Relaxed structures from a DFT study of C2H4 adsorbed on bare Ta(110)

They can include metastable forms and reference structures, such as a clean host or a free molecule. Learned potentials proposed many of the starting structures, and made any amorphous part.

A slab (C2H4Ta64), relaxed in r2SCAN+rVV10 with the first 32 atoms held:
70
Lattice="11.4097 0 0 -3.8032 10.7572 0 0 0 28" pbc="T T F"
Ta 0.951 1.345 5
Ta 3.803 1.345 5
Ta 6.656 1.345 5
Ta 9.508 1.345 5
Ta 0 4.034 5
Ta 2.852 4.034 5
Ta 5.705 4.034 5
Ta 8.557 4.034 5
Ta -0.951 6.723 5
Ta 1.902 6.723 5
Ta 4.754 6.723 5
Ta 7.606 6.723 5
Ta -1.902 9.412 5
Ta 0.951 9.412 5
Ta 3.803 9.412 5
Ta 6.656 9.412 5
Ta 0 0 7.329
Ta 2.852 0 7.329
Ta 5.705 0 7.329
Ta 8.557 0 7.329
Ta -0.951 2.689 7.329
Ta 1.902 2.689 7.329
Ta 4.754 2.689 7.329
Ta 7.606 2.689 7.329
Ta -1.902 5.379 7.329
Ta 0.951 5.379 7.329
Ta 3.803 5.379 7.329
Ta 6.656 5.379 7.329
Ta -2.852 8.068 7.329
Ta 0 8.068 7.329
Ta 2.852 8.068 7.329
Ta 5.705 8.068 7.329
Ta 0.001 4.038 9.64
Ta 2.854 4.031 9.637
Ta 5.706 4.035 9.643
Ta 8.557 4.041 9.649
Ta -0.951 6.724 9.646
Ta 1.903 6.718 9.646
Ta 4.754 6.723 9.645
Ta 7.605 6.729 9.646
Ta -1.903 9.409 9.64
Ta 0.951 9.405 9.649
Ta 3.802 9.411 9.644
Ta 6.654 9.415 9.637
Ta 0.951 1.345 9.679
Ta 3.802 1.34 9.658
Ta 6.656 1.345 9.657
Ta 9.51 1.35 9.657
Ta 8.523 0.023 11.869
Ta -0.96 2.74 11.914
Ta 1.937 2.698 11.947
Ta 4.791 2.666 11.868
Ta 7.59 2.728 11.893
Ta 0.912 5.375 11.879
Ta 3.779 5.36 11.878
Ta 6.631 5.397 11.883
Ta 9.469 5.412 11.899
Ta 0.038 8.035 11.9
Ta 2.878 8.049 11.884
Ta -2.815 8.073 11.879
Ta 5.729 8.086 11.879
Ta -0.939 10.706 11.915
Ta 1.92 10.718 11.894
Ta 7.571 10.748 11.944
C 1.716 1.222 13.637
C 0.201 1.476 13.634
H 11.087 0.52 13.966
H 2.241 2.176 13.972
H 2.066 0.493 14.377
H -0.153 2.2 14.377

A slab (C2H4Ta64), relaxed in r2SCAN+rVV10 with the first 32 atoms held:
70
Lattice="11.4097 0 0 -3.8032 10.7572 0 0 0 28" pbc="T T F"
Ta 0.951 1.345 5
Ta 3.803 1.345 5
Ta 6.656 1.345 5
Ta 9.508 1.345 5
Ta 0 4.034 5
Ta 2.852 4.034 5
Ta 5.705 4.034 5
Ta 8.557 4.034 5
Ta -0.951 6.723 5
Ta 1.902 6.723 5
Ta 4.754 6.723 5
Ta 7.606 6.723 5
Ta -1.902 9.412 5
Ta 0.951 9.412 5
Ta 3.803 9.412 5
Ta 6.656 9.412 5
Ta 0 0 7.329
Ta 2.852 0 7.329
Ta 5.705 0 7.329
Ta 8.557 0 7.329
Ta -0.951 2.689 7.329
Ta 1.902 2.689 7.329
Ta 4.754 2.689 7.329
Ta 7.606 2.689 7.329
Ta -1.902 5.379 7.329
Ta 0.951 5.379 7.329
Ta 3.803 5.379 7.329
Ta 6.656 5.379 7.329
Ta -2.852 8.068 7.329
Ta 0 8.068 7.329
Ta 2.852 8.068 7.329
Ta 5.705 8.068 7.329
Ta 0.934 1.35 9.643
Ta 3.767 1.387 9.64
Ta 6.654 1.351 9.626
Ta 0.016 4.029 9.643
Ta 5.707 4.028 9.625
Ta 8.594 3.992 9.64
Ta -0.935 6.717 9.637
Ta 7.646 6.703 9.644
Ta -1.917 9.419 9.637
Ta 0.911 9.434 9.644
Ta 9.508 1.294 9.684
Ta 2.853 4.085 9.684
Ta 1.895 6.748 9.663
Ta 4.764 6.72 9.659
Ta 3.793 9.416 9.659
Ta 6.662 9.388 9.663
Ta 5.497 0.212 11.823
Ta 6.864 5.167 11.823
Ta 2.734 0.061 11.897
Ta 7.65 2.547 11.899
Ta -0.92 2.655 11.886
Ta 1.871 2.724 11.886
Ta 4.711 2.832 11.899
Ta -1.784 5.317 11.896
Ta 0.944 5.43 11.884
Ta -2.761 8.016 11.903
Ta -0.091 8.12 11.903
Ta 7.613 10.706 11.884
Ta 3.865 5.581 11.993
Ta 5.879 7.874 11.961
Ta 2.678 8.262 11.961
Ta 4.692 10.555 11.993
H 5.688 6.159 12.917
H 2.869 9.977 12.916
C 4.084 7.386 13.429
C 4.473 8.749 13.429
H 4.069 6.84 14.378
H 4.488 9.296 14.378

A slab (C2H4Ta64), relaxed in r2SCAN+rVV10 with the first 32 atoms held:
70
Lattice="11.4097 0 0 -3.8032 10.7572 0 0 0 28" pbc="T T F"
Ta 0.951 1.345 5
Ta 3.803 1.345 5
Ta 6.656 1.345 5
Ta 9.508 1.345 5
Ta 0 4.034 5
Ta 2.852 4.034 5
Ta 5.705 4.034 5
Ta 8.557 4.034 5
Ta -0.951 6.723 5
Ta 1.902 6.723 5
Ta 4.754 6.723 5
Ta 7.606 6.723 5
Ta -1.902 9.412 5
Ta 0.951 9.412 5
Ta 3.803 9.412 5
Ta 6.656 9.412 5
Ta 0 0 7.329
Ta 2.852 0 7.329
Ta 5.705 0 7.329
Ta 8.557 0 7.329
Ta -0.951 2.689 7.329
Ta 1.902 2.689 7.329
Ta 4.754 2.689 7.329
Ta 7.606 2.689 7.329
Ta -1.902 5.379 7.329
Ta 0.951 5.379 7.329
Ta 3.803 5.379 7.329
Ta 6.656 5.379 7.329
Ta -2.852 8.068 7.329
Ta 0 8.068 7.329
Ta 2.852 8.068 7.329
Ta 5.705 8.068 7.329
Ta 9.506 1.341 9.63
Ta 4.762 6.735 9.589
Ta 7.604 6.726 9.644
Ta -1.904 9.409 9.63
Ta 3.806 9.411 9.644
Ta 6.661 9.42 9.645
Ta 3.815 1.342 9.65
Ta 6.655 1.339 9.656
Ta 0.963 1.362 9.666
Ta -0.007 4.044 9.65
Ta 2.846 4.025 9.683
Ta 5.706 4.032 9.658
Ta 8.552 4.031 9.65
Ta -0.956 6.721 9.656
Ta 1.899 6.724 9.658
Ta 0.95 9.407 9.65
Ta 0.015 0.02 11.879
Ta 7.628 2.648 11.9
Ta 10.417 2.736 11.875
Ta 6.691 5.335 11.891
Ta 9.406 5.437 11.894
Ta 3.863 5.463 11.891
Ta 5.675 8.025 11.864
Ta -0.046 8.074 11.9
Ta 2.8 8.086 11.89
Ta 8.537 8.118 11.884
Ta -0.893 10.733 11.875
Ta 1.991 10.681 11.894
Ta 4.809 10.755 11.884
Ta 4.789 2.645 11.975
Ta 0.898 5.397 11.975
Ta 1.918 2.713 12.054
H 3.231 1.525 12.963
H 0.361 3.556 12.962
C 3.544 3.792 13.389
C 2.394 4.606 13.39
H 3.949 3.441 14.348
H 1.93 4.869 14.35

A slab (C2H4Ta64), relaxed in rev-vdW-DF2 with the first 32 atoms held:
70
Lattice="11.4314 0 0 -3.8105 10.7776 0 0 0 28.0532" pbc="T T F"
Ta 0.953 1.348 5.01
Ta 3.81 1.348 5.01
Ta 6.669 1.348 5.01
Ta 9.526 1.348 5.01
Ta 0 4.042 5.01
Ta 2.857 4.042 5.01
Ta 5.716 4.042 5.01
Ta 8.573 4.042 5.01
Ta -0.953 6.736 5.01
Ta 1.906 6.736 5.01
Ta 4.763 6.736 5.01
Ta 7.621 6.736 5.01
Ta -1.906 9.43 5.01
Ta 0.953 9.43 5.01
Ta 3.81 9.43 5.01
Ta 6.669 9.43 5.01
Ta 0 0 7.343
Ta 2.857 0 7.343
Ta 5.716 0 7.343
Ta 8.573 0 7.343
Ta -0.953 2.694 7.343
Ta 1.906 2.694 7.343
Ta 4.763 2.694 7.343
Ta 7.621 2.694 7.343
Ta -1.906 5.389 7.343
Ta 0.953 5.389 7.343
Ta 3.81 5.389 7.343
Ta 6.669 5.389 7.343
Ta -2.857 8.083 7.343
Ta 0 8.083 7.343
Ta 2.857 8.083 7.343
Ta 5.716 8.083 7.343
Ta 0.953 1.347 9.698
Ta 3.808 1.343 9.677
Ta 6.668 1.347 9.674
Ta 9.529 1.352 9.676
Ta 0.001 4.043 9.662
Ta 2.858 4.038 9.654
Ta 5.718 4.042 9.661
Ta 8.576 4.047 9.669
Ta -0.953 6.736 9.666
Ta 1.905 6.732 9.665
Ta 4.763 6.736 9.663
Ta 7.621 6.74 9.665
Ta -1.906 9.429 9.662
Ta 0.951 9.425 9.669
Ta 3.808 9.43 9.661
Ta 6.667 9.434 9.653
Ta 8.539 0.019 11.886
Ta -0.958 2.734 11.938
Ta 4.8 2.675 11.886
Ta 7.612 2.727 11.91
Ta 0.919 5.385 11.898
Ta 3.787 5.371 11.893
Ta 6.647 5.404 11.9
Ta 9.493 5.417 11.916
Ta -2.824 8.088 11.897
Ta 0.033 8.055 11.916
Ta 2.88 8.067 11.9
Ta 5.739 8.101 11.893
Ta -0.945 10.738 11.938
Ta 1.915 10.745 11.911
Ta 1.945 2.705 11.964
Ta 7.58 10.767 11.962
C 1.72 1.241 13.679
C 0.201 1.46 13.676
H 11.118 0.496 14.018
H 2.236 2.203 14.024
H 2.09 0.494 14.404
H -0.173 2.203 14.403

A slab (C2H4Ta64), relaxed in vdW-DF2 with the first 32 atoms held:
70
Lattice="11.7143 0 0 -3.9048 11.0444 0 0 0 28.7476" pbc="T T F"
Ta 0.976 1.381 5.134
Ta 3.905 1.381 5.134
Ta 6.834 1.381 5.134
Ta 9.762 1.381 5.134
Ta 0 4.142 5.134
Ta 2.928 4.142 5.134
Ta 5.857 4.142 5.134
Ta 8.786 4.142 5.134
Ta -0.976 6.902 5.134
Ta 1.953 6.902 5.134
Ta 4.881 6.902 5.134
Ta 7.809 6.902 5.134
Ta -1.953 9.663 5.134
Ta 0.976 9.663 5.134
Ta 3.905 9.663 5.134
Ta 6.834 9.663 5.134
Ta 0 0 7.525
Ta 2.928 0 7.525
Ta 5.857 0 7.525
Ta 8.786 0 7.525
Ta -0.976 2.761 7.525
Ta 1.953 2.761 7.525
Ta 4.881 2.761 7.525
Ta 7.809 2.761 7.525
Ta -1.953 5.523 7.525
Ta 0.976 5.523 7.525
Ta 3.905 5.523 7.525
Ta 6.834 5.523 7.525
Ta -2.928 8.283 7.525
Ta 0 8.283 7.525
Ta 2.928 8.283 7.525
Ta 5.857 8.283 7.525
Ta 0.976 1.381 9.945
Ta 3.902 1.375 9.914
Ta 6.833 1.381 9.914
Ta 9.764 1.387 9.913
Ta 0.002 4.138 9.907
Ta 2.934 4.139 9.886
Ta 5.863 4.144 9.895
Ta 8.791 4.147 9.905
Ta -0.976 6.903 9.91
Ta 1.95 6.9 9.902
Ta 4.881 6.903 9.905
Ta 7.811 6.906 9.902
Ta -1.954 9.668 9.908
Ta 0.971 9.658 9.906
Ta 3.899 9.661 9.896
Ta 6.828 9.666 9.885
Ta 8.736 0.015 12.168
Ta 4.931 2.747 12.168
Ta 7.817 2.799 12.2
Ta 10.729 2.784 12.233
Ta 0.946 5.518 12.183
Ta 3.878 5.499 12.181
Ta 6.813 5.537 12.187
Ta 9.735 5.536 12.206
Ta -2.901 8.29 12.182
Ta 0.025 8.271 12.206
Ta 2.948 8.268 12.186
Ta 5.882 8.307 12.181
Ta -0.964 11.023 12.235
Ta 1.945 11.007 12.2
Ta 7.727 11.028 12.248
Ta 2.031 2.778 12.251
C 1.755 1.341 14.069
C 0.217 1.429 14.063
H 11.49 0.489 14.477
H 2.197 2.274 14.493
H 2.159 0.537 14.696
H -0.192 2.223 14.698

A slab (C2H4Ta64), relaxed in RPBE with the first 32 atoms held:
70
Lattice="11.5683 0 0 -3.8561 10.9067 0 0 0 28.3892" pbc="T T F"
Ta 0.964 1.364 5.07
Ta 3.856 1.364 5.07
Ta 6.748 1.364 5.07
Ta 9.64 1.364 5.07
Ta 0 4.09 5.07
Ta 2.892 4.09 5.07
Ta 5.784 4.09 5.07
Ta 8.676 4.09 5.07
Ta -0.964 6.816 5.07
Ta 1.928 6.816 5.07
Ta 4.82 6.816 5.07
Ta 7.712 6.816 5.07
Ta -1.928 9.543 5.07
Ta 0.964 9.543 5.07
Ta 3.856 9.543 5.07
Ta 6.748 9.543 5.07
Ta 0 0 7.431
Ta 2.892 0 7.431
Ta 5.784 0 7.431
Ta 8.676 0 7.431
Ta -0.964 2.726 7.431
Ta 1.928 2.726 7.431
Ta 4.82 2.726 7.431
Ta 7.712 2.726 7.431
Ta -1.928 5.454 7.431
Ta 0.964 5.454 7.431
Ta 3.856 5.454 7.431
Ta 6.748 5.454 7.431
Ta -2.892 8.18 7.431
Ta 0 8.18 7.431
Ta 2.892 8.18 7.431
Ta 5.784 8.18 7.431
Ta 0.964 1.363 9.815
Ta 3.854 1.359 9.791
Ta 6.748 1.363 9.791
Ta 9.643 1.368 9.79
Ta 0.001 4.091 9.777
Ta 2.893 4.086 9.77
Ta 5.787 4.091 9.776
Ta 8.678 4.096 9.783
Ta -0.964 6.817 9.785
Ta 1.928 6.812 9.781
Ta 4.82 6.817 9.781
Ta 7.712 6.821 9.781
Ta -1.929 9.543 9.777
Ta 0.962 9.537 9.783
Ta 3.854 9.542 9.776
Ta 6.747 9.547 9.769
Ta 8.639 0.018 12.019
Ta 4.86 2.708 12.019
Ta 7.708 2.763 12.043
Ta 0.93 5.448 12.03
Ta 3.831 5.432 12.029
Ta 6.727 5.468 12.035
Ta -2.859 8.187 12.03
Ta 2.913 8.165 12.034
Ta 5.809 8.201 12.029
Ta 1.934 10.87 12.043
Ta 1.974 2.732 12.104
Ta -0.963 2.759 12.072
Ta 9.609 5.475 12.05
Ta 0.031 8.159 12.05
Ta -0.962 10.875 12.073
Ta 7.665 10.901 12.102
C 1.736 1.265 13.846
C 0.207 1.471 13.842
H 11.273 0.503 14.182
H 2.241 2.23 14.19
H 2.111 0.524 14.571
H -0.172 2.206 14.571

A slab (C2H4Ta64), relaxed in rev-vdW-DF2 with the first 32 atoms held:
70
Lattice="11.4314 0 0 -3.8105 10.7776 0 0 0 28.0532" pbc="T T F"
Ta 0.953 1.348 5.01
Ta 3.81 1.348 5.01
Ta 6.669 1.348 5.01
Ta 9.526 1.348 5.01
Ta 0 4.042 5.01
Ta 2.857 4.042 5.01
Ta 5.716 4.042 5.01
Ta 8.573 4.042 5.01
Ta -0.953 6.736 5.01
Ta 1.906 6.736 5.01
Ta 4.763 6.736 5.01
Ta 7.621 6.736 5.01
Ta -1.906 9.43 5.01
Ta 0.953 9.43 5.01
Ta 3.81 9.43 5.01
Ta 6.669 9.43 5.01
Ta 0 0 7.343
Ta 2.857 0 7.343
Ta 5.716 0 7.343
Ta 8.573 0 7.343
Ta -0.953 2.694 7.343
Ta 1.906 2.694 7.343
Ta 4.763 2.694 7.343
Ta 7.621 2.694 7.343
Ta -1.906 5.389 7.343
Ta 0.953 5.389 7.343
Ta 3.81 5.389 7.343
Ta 6.669 5.389 7.343
Ta -2.857 8.083 7.343
Ta 0 8.083 7.343
Ta 2.857 8.083 7.343
Ta 5.716 8.083 7.343
Ta 9.523 1.344 9.646
Ta 4.77 6.747 9.607
Ta -1.907 9.426 9.647
Ta 3.821 1.345 9.675
Ta 6.666 1.343 9.675
Ta 0.965 1.364 9.686
Ta 2.852 4.033 9.704
Ta 5.717 4.04 9.677
Ta 8.568 4.037 9.668
Ta -0.006 4.051 9.675
Ta -0.956 6.732 9.675
Ta 1.903 6.736 9.677
Ta 7.619 6.738 9.662
Ta 0.95 9.424 9.668
Ta 3.813 9.429 9.662
Ta 6.675 9.44 9.661
Ta 0.016 0.022 11.898
Ta 7.636 2.655 11.914
Ta 10.432 2.737 11.898
Ta 6.698 5.348 11.906
Ta 9.43 5.443 11.911
Ta 3.867 5.468 11.915
Ta 5.688 8.044 11.878
Ta -0.042 8.084 11.914
Ta 2.81 8.097 11.906
Ta 8.554 8.132 11.901
Ta -0.897 10.747 11.898
Ta 1.989 10.705 11.911
Ta 4.816 10.776 11.901
Ta 4.8 2.654 11.992
Ta 0.902 5.41 11.993
Ta 1.92 2.716 12.079
H 3.22 1.526 12.998
H 0.365 3.545 12.997
C 3.548 3.793 13.423
C 2.393 4.609 13.423
H 3.955 3.447 14.391
H 1.932 4.878 14.393

A slab (C2H4Ta64), relaxed in vdW-DF2 with the first 32 atoms held:
70
Lattice="11.7143 0 0 -3.9048 11.0444 0 0 0 28.7476" pbc="T T F"
Ta 0.976 1.381 5.134
Ta 3.905 1.381 5.134
Ta 6.834 1.381 5.134
Ta 9.762 1.381 5.134
Ta 0 4.142 5.134
Ta 2.928 4.142 5.134
Ta 5.857 4.142 5.134
Ta 8.786 4.142 5.134
Ta -0.976 6.902 5.134
Ta 1.953 6.902 5.134
Ta 4.881 6.902 5.134
Ta 7.809 6.902 5.134
Ta -1.953 9.663 5.134
Ta 0.976 9.663 5.134
Ta 3.905 9.663 5.134
Ta 6.834 9.663 5.134
Ta 0 0 7.525
Ta 2.928 0 7.525
Ta 5.857 0 7.525
Ta 8.786 0 7.525
Ta -0.976 2.761 7.525
Ta 1.953 2.761 7.525
Ta 4.881 2.761 7.525
Ta 7.809 2.761 7.525
Ta -1.953 5.523 7.525
Ta 0.976 5.523 7.525
Ta 3.905 5.523 7.525
Ta 6.834 5.523 7.525
Ta -2.928 8.283 7.525
Ta 0 8.283 7.525
Ta 2.928 8.283 7.525
Ta 5.857 8.283 7.525
Ta 0.973 1.376 9.897
Ta 3.911 1.376 9.906
Ta 6.838 1.381 9.912
Ta 9.754 1.389 9.898
Ta -0.007 4.146 9.906
Ta 2.916 4.124 9.938
Ta 5.846 4.143 9.907
Ta 8.769 4.156 9.902
Ta -0.977 6.907 9.912
Ta 1.957 6.893 9.907
Ta 4.885 6.909 9.88
Ta 7.803 6.914 9.899
Ta -1.942 9.659 9.898
Ta 0.996 9.653 9.902
Ta 3.917 9.661 9.899
Ta 6.845 9.681 9.922
Ta 0.034 0.047 12.248
Ta 8.831 0.007 12.187
Ta 4.908 2.717 12.244
Ta 7.794 2.753 12.214
Ta 10.612 2.882 12.151
Ta 0.926 5.532 12.244
Ta 3.911 5.53 12.245
Ta 6.827 5.499 12.184
Ta 9.669 5.608 12.209
Ta -2.936 8.328 12.187
Ta -0.002 8.266 12.214
Ta 2.909 8.27 12.184
Ta 5.855 8.279 12.174
Ta -0.82 10.965 12.151
Ta 2.065 10.986 12.209
Ta 1.903 2.692 12.341
H 1.794 0.848 13.268
H 0.202 1.975 13.268
C 3.512 3.72 13.702
C 2.336 4.551 13.703
H 3.929 3.436 14.675
H 1.931 4.849 14.677

A slab (C2H4Ta64), relaxed in RPBE with the first 32 atoms held:
70
Lattice="11.5683 0 0 -3.8561 10.9067 0 0 0 28.3892" pbc="T T F"
Ta 0.964 1.364 5.07
Ta 3.856 1.364 5.07
Ta 6.748 1.364 5.07
Ta 9.64 1.364 5.07
Ta 0 4.09 5.07
Ta 2.892 4.09 5.07
Ta 5.784 4.09 5.07
Ta 8.676 4.09 5.07
Ta -0.964 6.816 5.07
Ta 1.928 6.816 5.07
Ta 4.82 6.816 5.07
Ta 7.712 6.816 5.07
Ta -1.928 9.543 5.07
Ta 0.964 9.543 5.07
Ta 3.856 9.543 5.07
Ta 6.748 9.543 5.07
Ta 0 0 7.431
Ta 2.892 0 7.431
Ta 5.784 0 7.431
Ta 8.676 0 7.431
Ta -0.964 2.726 7.431
Ta 1.928 2.726 7.431
Ta 4.82 2.726 7.431
Ta 7.712 2.726 7.431
Ta -1.928 5.454 7.431
Ta 0.964 5.454 7.431
Ta 3.856 5.454 7.431
Ta 6.748 5.454 7.431
Ta -2.892 8.18 7.431
Ta 0 8.18 7.431
Ta 2.892 8.18 7.431
Ta 5.784 8.18 7.431
Ta 4.826 6.825 9.725
Ta 0.976 1.381 9.799
Ta 3.867 1.362 9.786
Ta 6.747 1.358 9.788
Ta 9.639 1.361 9.764
Ta -0.005 4.1 9.786
Ta 2.887 4.082 9.815
Ta 5.784 4.087 9.791
Ta 8.671 4.087 9.787
Ta -0.968 6.814 9.788
Ta 1.925 6.815 9.791
Ta 7.71 6.818 9.78
Ta -1.93 9.541 9.764
Ta 0.963 9.537 9.787
Ta 3.858 9.542 9.78
Ta 6.753 9.551 9.78
Ta 0.017 0.024 12.031
Ta 8.73 0 12.034
Ta 7.724 2.685 12.047
Ta 10.562 2.773 12.029
Ta 6.777 5.409 12.038
Ta 9.548 5.513 12.043
Ta 5.753 8.136 12.014
Ta -2.91 8.23 12.035
Ta -0.043 8.177 12.047
Ta 2.841 8.192 12.038
Ta 2.016 10.84 12.043
Ta -0.906 10.883 12.03
Ta 4.846 2.692 12.129
Ta 0.923 5.466 12.13
Ta 3.91 5.529 12.059
Ta 1.942 2.747 12.216
H 3.227 1.537 13.141
H 0.374 3.555 13.14
C 3.581 3.83 13.566
C 2.418 4.652 13.567
H 3.981 3.497 14.54
H 1.971 4.918 14.541
